Relaxed crystal structures

KHCl2 (I4/mcm), relaxed in r2SCAN+rVV10:
{"group": "I4/mcm", "cell": {"a": 6.866, "c": 7.67}, "sites": [["K", "4a", 0, 0, 0.25], ["H", "4d", 0, 0.5, 0], ["Cl", "8h", 0.1601, 0.6601, 0]]}

KH2Cl3 (Imm2), relaxed in r2SCAN+rVV10:
{"group": "Imm2", "cell": {"a": 4.48, "b": 9.892, "c": 6.004}, "sites": [["K", "2b", 0, 0.5, 0.5], ["Cl", "2a", 0, 0, 0.349], ["Cl", "4d", 0, 0.1979, 0.7683], ["H", "4d", 0, 0.1205, 0.5762]]}

KH3Cl4 (R3m), relaxed in r2SCAN+rVV10:
{"group": "R3m", "cell": {"a": 9.218, "c": 7.818}, "sites": [["K", "3a", 0, 0, 0.434], ["Cl", "3a", 0, 0, 0.0384], ["Cl", "9b", 0.8619, 0.1381, 0.7254], ["H", "9b", 0.9096, 0.0904, 0.8673]]}

KOCN (Ima2), relaxed in r2SCAN+rVV10:
{"group": "Ima2", "cell": {"a": 6.819, "b": 5.987, "c": 6.043}, "sites": [["K", "4a", 0, 0, 0], ["C", "4b", 0.25, 0.5023, 0.0036], ["N", "4b", 0.25, 0.6409, 0.144], ["O", "4b", 0.25, 0.359, 0.8605]]}

KH2BrCl2 (Imm2), relaxed in r2SCAN+rVV10:
{"group": "Imm2", "cell": {"a": 4.581, "b": 10.155, "c": 6.153}, "sites": [["K", "2b", 0, 0.5, 0.5], ["Br", "2a", 0, 0, 0.3651], ["Cl", "4d", 0, 0.1987, 0.7976], ["H", "4d", 0, 0.1257, 0.6092]]}

KH4Cl5 (I-42m), relaxed in r2SCAN+rVV10:
{"group": "I-42m", "cell": {"a": 7.725, "c": 7.757}, "sites": [["K", "2a", 0, 0, 0], ["H", "8i", 0.1571, 0.1571, 0.3659], ["Cl", "2b", 0, 0, 0.5], ["Cl", "8i", 0.2497, 0.2497, 0.7557]]}

KH2Cl3 (Pmmn), relaxed in r2SCAN+rVV10:
{"group": "Pmmn", "origin": 1, "cell": {"a": 4.471, "b": 10.043, "c": 6.023}, "sites": [["K", "2b", 0, 0.5, -0.009], ["Cl", "2a", 0, 0, 0.3574], ["Cl", "4e", 0, 0.1901, 0.7799], ["H", "4e", 0, 0.1195, 0.5816]]}

KH2Cl3 (P21), relaxed in r2SCAN+rVV10:
{"group": "P2_1", "cell": {"a": 8.043, "b": 4.685, "c": 7.7, "beta": 113.86}, "sites": [["K", "2a", 0.6822, 0.25, 0.3534], ["Cl", "2a", 0.2763, 0.2853, 0.3521], ["Cl", "2a", 0.4037, 0.7186, 0.1001], ["Cl", "2a", 0.9282, 0.6976, 0.2586], ["H", "2a", 0.3332, 0.5428, 0.1942], ["H", "2a", 0.067, 0.5103, 0.2846]]}
